Relaxed surfaces of YCu6IO8 (Fm-3m)

Miller indices refer to the conventional cell with roughly a = 9.3 Å. A slab's termination, or an adsorbate's site, needn't be the most stable one. Unless it was free, the lattice is the bulk crystal's, which may come from another functional.

A (331) slab (30 Cu, 5 I, 40 O and 5 Y atoms, net moment 15.8 μB), relaxed in r2SCAN with the first 32 atoms held:
80
Lattice="6.5337 0 0 3.2669 14.2399 0 0 0 26.2259" pbc="T T F"
I 3.267 0.749 11.136
Cu 6.534 0.749 11.136
Cu 4.9 7.869 11.136
Cu 8.167 7.869 11.136
O 3.267 6.976 11.605
O 4.648 11.79 11.89
O 8.419 11.79 11.89
O 6.534 2.364 12.174
Cu 1.633 3.373 12.195
Cu 4.9 3.373 12.195
O 3.267 4.381 12.216
Cu 3.267 10.493 12.195
Y 6.534 10.493 12.195
O 4.648 9.195 12.501
O 8.419 9.195 12.501
O 3.267 14.009 12.786
Cu 3.267 5.996 13.255
I 6.534 5.996 13.255
Cu 4.9 13.116 13.255
Cu 8.167 13.116 13.255
O 6.534 12.223 13.725
O 1.885 2.796 14.009
O 4.648 2.796 14.009
Cu 3.267 1.499 14.315
Y 6.534 1.499 14.315
O 3.267 7.61 14.294
Cu 4.9 8.619 14.315
Cu 8.167 8.619 14.315
O 6.534 9.628 14.336
O 1.885 0.201 14.621
O 4.648 0.201 14.621
O 3.267 5.015 14.906
O 1.902 1.281 7.787
O 4.631 1.281 7.787
Y 6.534 0.035 8.046
Cu 3.267 0.068 8.127
O 5.176 13.06 8.335
O 7.892 13.06 8.335
O 3.267 3.448 8.705
I 3.267 9.734 8.916
Cu 1.669 2.599 9.063
Cu 4.864 2.599 9.063
Cu 6.534 9.826 9.17
O 6.534 1.768 9.471
O 5.172 6.492 9.898
O 7.895 6.492 9.898
Y 3.267 5.268 10.065
Cu 6.534 5.265 10.144
O 6.534 11.472 10.05
Cu 4.907 12.427 10.078
Cu 8.16 12.427 10.078
O 3.267 13.391 10.094
O 1.357 3.951 10.359
O 5.177 3.951 10.359
O 6.534 8.715 10.67
Cu 1.639 4.134 15.312
Cu 4.895 4.134 15.312
Cu 6.534 11.281 15.429
I 3.267 11.448 15.63
O 6.534 3.256 15.765
O 5.172 7.952 16.054
O 7.895 7.952 16.054
Cu 6.534 6.671 16.281
Cu 4.969 13.848 16.426
Cu 8.098 13.848 16.426
O 6.534 12.856 16.511
O 1.36 5.418 16.646
O 5.174 5.418 16.646
O 6.534 0.511 16.661
Y 3.267 6.759 16.664
O 6.534 10.297 17.039
Cu 4.897 9.463 17.196
Cu 8.171 9.463 17.196
Cu 6.534 2.224 17.438
O 3.267 8.784 17.739
I 3.267 1.826 17.818
Cu 1.637 4.503 18.319
Cu 4.896 4.503 18.319
O 3.267 5.329 18.483
O 6.534 3.67 18.573

A (110) slab (24 Cu, 4 I, 32 O and 4 Y atoms, net moment 12.2 μB), relaxed in r2SCAN with the first 32 atoms held:
64
Lattice="6.5337 0 0 0 9.2401 0 0 0 26.9858" pbc="T T F"
Cu 0 0 10.917
I 3.267 0 10.917
O 1.382 3.287 10.917
O 5.152 3.287 10.917
Cu 0 4.62 10.917
Y 3.267 4.62 10.917
O 1.382 5.953 10.917
O 5.152 5.953 10.917
O 0 1.333 12.298
O 0 7.907 12.298
Cu 1.633 2.31 12.55
Cu 4.9 2.31 12.55
Cu 1.633 6.93 12.55
Cu 4.9 6.93 12.55
O 3.267 3.287 12.802
O 3.267 5.953 12.802
Y 0 0 14.184
Cu 3.267 0 14.184
O 1.885 1.333 14.184
O 4.648 1.333 14.184
I 0 4.62 14.184
Cu 3.267 4.62 14.184
O 1.885 7.907 14.184
O 4.648 7.907 14.184
O 3.267 3.287 15.565
O 3.267 5.953 15.565
Cu 1.633 2.31 15.817
Cu 4.9 2.31 15.817
Cu 1.633 6.93 15.817
Cu 4.9 6.93 15.817
O 0 1.333 16.069
O 0 7.907 16.069
I 0.166 4.62 7.254
Y 6.531 0 7.74
Cu 3.272 0 7.831
O 1.91 1.257 7.766
O 4.633 1.263 7.756
O 1.91 7.983 7.766
O 4.633 7.977 7.756
Cu 2.547 4.62 7.948
O 3.253 3.219 9.043
O 3.253 6.021 9.043
Cu 1.654 2.248 9.321
Cu 4.884 2.284 9.292
Cu 1.654 6.992 9.321
Cu 4.884 6.956 9.292
O 0.003 1.341 9.538
O 0.003 7.899 9.538
Cu 0 4.62 17.304
O 1.36 3.33 17.368
O 5.174 3.329 17.368
O 1.36 5.91 17.368
O 5.174 5.911 17.368
Cu 0 0 17.499
I 3.267 0 17.508
Y 3.267 4.62 17.67
Cu 1.633 2.146 18.846
Cu 4.899 2.146 18.846
Cu 1.633 7.094 18.846
Cu 4.899 7.094 18.846
O 0 1.301 18.872
O 0 7.939 18.872
O 3.267 2.916 19.216
O 3.267 6.324 19.216
